Relaxed crystal structures

ScNi2Ga (Fm-3m), relaxed in r2SCAN:
{"group": "Fm-3m", "cell": {"a": 5.987}, "sites": [["Sc", "4a", 0, 0, 0], ["Ni", "8c", 0.25, 0.25, 0.25], ["Ga", "4b", 0.5, 0.5, 0.5]]}

ScCuSi (P-62m), relaxed in r2SCAN:
{"group": "P-62m", "cell": {"a": 6.382, "c": 3.935}, "sites": [["Sc", "3f", 0.431, 0, 0], ["Cu", "3g", 0.758, 0, 0.5], ["Si", "1a", 0, 0, 0], ["Si", "2d", "1/3", "2/3", 0.5]]}

ScNi2In (Fm-3m), relaxed in r2SCAN:
{"group": "Fm-3m", "cell": {"a": 6.221}, "sites": [["Sc", "4a", 0, 0, 0], ["Ni", "8c", 0.25, 0.25, 0.25], ["In", "4b", 0.5, 0.5, 0.5]]}

Sc3Cu4Ge4 (Immm), relaxed in r2SCAN:
{"group": "Immm", "cell": {"a": 4.002, "b": 6.508, "c": 13.292}, "sites": [["Sc", "2a", 0, 0, 0], ["Sc", "4j", 0.5, 0, 0.3727], ["Cu", "8l", 0, 0.3064, 0.3281], ["Ge", "4h", 0, 0.1932, 0.5], ["Ge", "4i", 0, 0, 0.2169]]}

SmScSi (I4/mmm), relaxed in r2SCAN:
{"group": "I4/mmm", "cell": {"a": 4.26, "c": 15.724}, "sites": [["Sm", "4e", 0, 0, 0.1776], ["Sc", "4c", 0, 0.5, 0], ["Si", "4e", 0, 0, 0.3765]]}

PrScGe (I4/mmm), relaxed in r2SCAN:
{"group": "I4/mmm", "cell": {"a": 4.337, "c": 16.121}, "sites": [["Pr", "4e", 0, 0, 0.1772], ["Sc", "4c", 0, 0.5, 0], ["Ge", "4e", 0, 0, 0.3795]]}

ScNiSn (Pnma), relaxed in r2SCAN:
{"group": "Pnma", "cell": {"a": 6.672, "b": 4.348, "c": 7.44}, "sites": [["Sc", "4c", 0.0118, 0.25, 0.2091], ["Ni", "4c", 0.2968, 0.25, 0.9187], ["Sn", "4c", 0.1991, 0.25, 0.589]]}

CeScSb (I4/mmm), relaxed in r2SCAN:
{"group": "I4/mmm", "cell": {"a": 4.469, "c": 17.002}, "sites": [["Ce", "4e", 0, 0, 0.1783], ["Sc", "4c", 0, 0.5, 0], ["Sb", "4e", 0, 0, 0.3769]]}
